Relaxed surfaces of BaHgS2 (Pmc21)

Miller indices refer to the conventional cell with roughly a = 4.2 Å, b = 14.4 Å, c = 7.4 Å. A slab's termination, or an adsorbate's site, needn't be the most stable one. Unless it was free, the lattice is the bulk crystal's, which may come from another functional.

A (010) slab (4 Ba, 4 Hg and 8 S atoms), relaxed in r2SCAN with the first 6 atoms held:
16
Lattice="4.248 0 0 0 7.3958 0 0 0 29.687" pbc="T T F"
Ba 0 3.701 12.578
Hg 2.124 7.371 13.162
S 0 6.561 14.323
S 2.124 2.925 14.918
Hg 2.124 4.878 16.225
Ba 0 1.302 16.765
S 0 2.655 8.051
Hg 2.124 3.509 9.002
Ba 0 0.051 9.798
S 2.124 5.37 10.769
S 2.124 1.67 11.399
S 2.124 6.56 17.847
S 2.124 2.791 18.96
Ba 0 5.09 19.915
Hg 2.124 0.967 20.452
S 2.124 6.447 21.724

A (010) slab (4 Ba, 4 Hg and 8 S atoms), relaxed in r2SCAN:
16
Lattice="4.248 0 0 0 7.3958 0 0 0 29.3584" pbc="T T F"
S 2.124 3.019 7.913
Ba 0 4.747 9.22
Hg 2.124 1.265 9.424
S 2.124 6.687 10.716
S 0 2.81 11.585
Hg 2.124 3.651 12.695
Ba 0 7.372 13.166
S 2.124 5.375 14.46
S 2.124 1.677 14.899
Ba 0 3.674 16.193
Hg 2.124 7.349 16.663
S 0 6.508 17.774
S 2.124 2.989 18.642
Hg 2.124 4.962 19.935
Ba 0 1.049 20.139
S 2.124 6.717 21.445

A (121) slab (16 Ba, 16 Hg and 32 S atoms), relaxed in r2SCAN with the first 28 atoms held:
64
Lattice="8.529 0 0 4.2315 16.248 0 0 0 28.8986" pbc="T T F"
Ba 5.325 2.141 12.405
Hg 8.474 14.426 12.44
S 2.499 0.672 12.585
Hg 1.036 2.669 12.658
Ba 4.234 14.941 12.717
Hg 7.404 5.961 12.94
Ba 8.567 10.08 13.037
S 11.032 12.195 12.953
Ba 3.245 6.415 13.239
S 5.636 8.729 13.209
Hg 4.197 10.589 13.228
S 6.714 12.739 13.196
S 9.937 15.66 14.011
S 8.843 7.071 14.432
S 7.805 3.051 14.466
S 3.594 3.567 14.764
Ba 3.209 0.471 15.689
Hg 6.358 12.756 15.723
Hg 7.449 0.998 15.941
S 4.615 15.25 15.868
Ba 10.647 13.27 16.001
Hg 5.288 4.291 16.223
S 8.917 10.525 16.237
Ba 6.452 8.41 16.321
Ba 9.658 4.744 16.522
S 3.521 7.059 16.493
Hg 10.61 8.919 16.511
S 4.598 11.069 16.479
S 3.394 6.608 8.154
S 7.774 6.86 8.258
Hg 3.692 4.45 8.939
S 4.6 2.267 9.242
Ba 7.5 4.101 9.269
Hg 9.665 7.521 9.518
Ba 2.251 0.297 9.55
S 4.532 13.881 9.653
S 8.742 14.321 9.797
Hg 10.466 15.915 9.833
Ba 5.53 8.056 9.945
Ba 10.633 11.724 9.892
S 7.724 10.511 9.972
Hg 6.167 12.229 9.963
S 7.92 1.138 10.508
S 2.435 8.852 11.092
S 1.407 4.577 11.156
S 5.688 5.206 11.514
S 7.873 14.028 17.289
S 5.643 1.533 17.693
S 6.742 5.39 17.672
S 1.508 1.719 18.385
Hg 10.101 15.644 18.675
Ba 5.307 14.672 18.924
Ba 8.52 11.396 19.302
S 10.931 13.602 19.366
S 6.729 8.778 19.503
Ba 4.166 6.8 19.633
Hg 3.18 2.801 19.668
S 9.845 5.348 19.7
Hg 8.44 7.216 19.652
S 2.483 9.434 19.679
Ba 7.462 3.245 19.757
Hg 4.273 10.936 20.03
S 5.975 12.387 20.732
S 4.755 3.913 20.966

A (120) slab (12 Ba, 12 Hg and 24 S atoms), relaxed in r2SCAN with the first 18 atoms held:
48
Lattice="7.3958 0 0 0 16.79 0 0 0 26.6038" pbc="T T F"
S 6.623 14.582 11.376
S 2.925 6.507 11.564
Ba 3.701 3.414 12.212
Hg 4.878 7.635 12.225
Ba 5 11.914 12.273
Hg 3.673 16.096 12.264
S 6.561 4.92 13.095
S 6.538 9.072 13.068
S 5.36 0.869 13.181
S 1.662 1.28 13.423
S 2.84 9.868 13.536
S 2.863 14.02 13.509
Hg 7.371 2.844 14.34
Ba 1.302 7.025 14.33
Hg 1.18 11.305 14.379
Ba 0.003 15.525 14.392
S 6.623 12.432 15.04
S 2.925 4.358 15.228
S 2.926 8.458 7.882
Hg 4.724 9.717 8.619
Ba 3.878 5.706 8.72
Ba 4.935 13.839 8.836
S 5.51 2.902 9.209
Hg 3.949 1.2 9.26
S 6.383 11.226 9.34
S 6.464 7.043 9.625
S 1.852 3.353 9.723
S 2.732 16.038 9.728
S 2.858 12.037 9.943
Hg 0.264 5.086 10.14
Ba 1.241 9.215 10.493
Ba 0.096 1.02 10.761
Hg 1.223 13.39 10.928
Hg 4.921 5.55 15.676
Ba 3.794 1.129 15.843
Ba 4.938 9.724 16.111
Hg 3.962 13.853 16.464
S 6.556 6.902 16.661
S 6.43 2.901 16.876
S 5.55 15.586 16.881
S 2.766 11.897 16.979
Hg 0.251 0.95 17.344
S 2.685 7.713 17.264
S 1.812 16.037 17.395
Ba 1.237 5.101 17.767
Ba 0.18 13.234 17.884
Hg 1.026 9.223 17.985
S 6.624 10.481 18.722

A (101) slab (12 Ba, 12 Hg and 24 S atoms), relaxed in r2SCAN with the first 19 atoms held:
48
Lattice="8.529 0 0 0 14.4818 0 0 0 26.8394" pbc="T T F"
S 5.689 3.212 11.584
S 1.478 3.806 11.615
S 1.405 7.703 11.572
Hg 2.127 12.431 11.987
Ba 6.416 13.016 12.001
Hg 3.172 5.113 12.587
Ba 7.542 5.653 12.648
S 3.59 14.243 12.827
S 4.611 6.779 13.414
S 0.367 11.27 13.425
S 4.685 10.675 13.456
Ba 1.094 1.466 13.843
Hg 5.333 2.051 13.829
Hg 6.379 9.369 14.429
Ba 2.22 8.829 14.49
S 6.796 0.238 14.669
S 3.573 3.212 15.267
S 7.892 3.806 15.298
S 7.818 7.703 15.256
S 7.354 3.536 7.981
S 3.333 4.077 8.022
Ba 8.418 12.855 8.443
S 5.644 14.2 8.793
Hg 5.206 5.157 8.964
Ba 0.877 5.539 8.981
Hg 4.07 12.537 9.045
S 2.328 11.089 9.6
Hg 7.804 2.038 9.704
S 6.791 10.749 9.821
S 6.623 6.869 9.871
Ba 3.48 1.805 10.097
S 0.438 0.218 10.777
Hg 8.388 9.317 10.822
Ba 4.437 8.789 10.877
Hg 0.193 12.448 15.884
Ba 4.392 12.805 15.944
Hg 1.018 5.208 16.18
Ba 5.345 5.794 16.34
S 1.647 14.325 16.453
S 6.921 11.144 16.837
Hg 4.05 1.777 17.076
S 2.424 6.799 17.088
S 2.733 10.474 17.238
Ba 7.684 1.255 17.399
Hg 4.449 9.084 18.039
Ba 0.053 8.91 18.051
S 5.045 0.318 18.549
S 5.968 7.513 18.861
